Relaxed crystal structures

LiTbRh2P2 (P-3m1), relaxed in r2SCAN:
{"group": "P-3m1", "cell": {"a": 4.034, "c": 6.443}, "sites": [["Li", "1a", 0, 0, 0], ["Tb", "1b", 0, 0, 0.5], ["Rh", "2d", "1/3", "2/3", 0.1416], ["P", "2d", "1/3", "2/3", 0.7715]]}

Mg2RhP (P63/mmc), relaxed in r2SCAN:
{"group": "P6_3/mmc", "cell": {"a": 4.242, "c": 8.111}, "sites": [["Mg", "4f", "1/3", "2/3", 0.5855], ["Rh", "2b", 0, 0, 0.25], ["P", "2c", "1/3", "2/3", 0.25]]}

Mg2RhP (Fm-3m), relaxed in r2SCAN:
{"group": "Fm-3m", "cell": {"a": 6.271}, "sites": [["Mg", "8c", 0.25, 0.25, 0.25], ["Rh", "4a", 0, 0, 0], ["P", "4b", 0.5, 0.5, 0.5]]}

CaRhSi2P (I4mm), relaxed in r2SCAN:
{"group": "I4mm", "cell": {"a": 4.146, "c": 9.799}, "sites": [["Ca", "2a", 0, 0, 0], ["Rh", "2a", 0, 0, 0.653], ["P", "2a", 0, 0, 0.4149], ["Si", "4b", 0, 0.5, 0.2641]]}

Y3RhP (Cmcm), relaxed in r2SCAN:
{"group": "Cmcm", "cell": {"a": 3.85, "b": 13.035, "c": 9.94}, "sites": [["P", "4a", 0, 0, 0], ["Rh", "4c", 0, 0.2519, 0.25], ["Y", "4c", 0, 0.9049, 0.25], ["Y", "8f", 0, 0.6443, 0.0723]]}

Th2RhSiP (P63/mmc), relaxed in r2SCAN:
{"group": "P6_3/mmc", "cell": {"a": 4.209, "c": 14.894}, "sites": [["Th", "4f", "1/3", "2/3", 0.119], ["P", "2a", 0, 0, 0], ["Rh", "2b", 0, 0, 0.25], ["Si", "2d", "1/3", "2/3", 0.75]]}

RhSi2P2 (P21/c), relaxed in r2SCAN:
{"group": "P2_1/c", "cell": {"a": 4.569, "b": 4.608, "c": 7.686, "beta": 99.16}, "sites": [["Rh", "2a", 0, 0, 0], ["Si", "4e", 0.1915, 0.3129, 0.2466], ["P", "4e", 0.3871, 0.6497, 0.0843]]}

SrRh2Be4P2 (P4/mmm), relaxed in r2SCAN:
{"group": "P4/mmm", "cell": {"a": 3.949, "c": 8.205}, "sites": [["Sr", "1a", 0, 0, 0], ["P", "2h", 0.5, 0.5, 0.2002], ["Be", "4i", 0, 0.5, 0.346], ["Rh", "1b", 0, 0, 0.5], ["Rh", "1d", 0.5, 0.5, 0.5]]}

RhSiP3 (P21), relaxed in r2SCAN:
{"group": "P2_1", "cell": {"a": 4.733, "b": 4.722, "c": 7.247, "beta": 99.85}, "sites": [["Rh", "2a", -0.0023, 0, 0.7457], ["Si", "2a", 0.1995, 0.3091, 0.9983], ["P", "2a", 0.7812, 0.6857, 0.5021], ["P", "2a", 0.3808, 0.6493, 0.837], ["P", "2a", 0.6132, 0.3541, 0.6624]]}

RhSi2P2 (C2/c), relaxed in r2SCAN:
{"group": "C2/c", "cell": {"a": 5.404, "b": 10.941, "c": 6.043, "beta": 111.8}, "sites": [["Rh", "4e", 0, 0.9208, 0.25], ["Si", "8f", 0.233, 0.4261, 0.8194], ["P", "8f", 0.2811, 0.7673, 0.1894]]}

Rh2SiP (P21/m), relaxed in r2SCAN:
{"group": "P2_1/m", "cell": {"a": 5.401, "b": 3.427, "c": 5.994, "beta": 90.46}, "sites": [["Rh", "2e", -0.0032, 0.25, 0.1963], ["Rh", "2e", 0.4947, 0.25, 0.2928], ["Si", "2e", 0.1792, 0.25, 0.5734], ["P", "2e", 0.6905, 0.25, 0.9196]]}

Rh2SiP (P21/m), relaxed in PBEsol:
{"group": "P2_1/m", "cell": {"a": 5.37, "b": 3.407, "c": 5.965, "beta": 90.35}, "sites": [["Rh", "2e", 0.0007, 0.25, 0.1942], ["Rh", "2e", 0.4982, 0.25, 0.2941], ["Si", "2e", 0.1799, 0.25, 0.5743], ["P", "2e", 0.6899, 0.25, 0.9192]]}
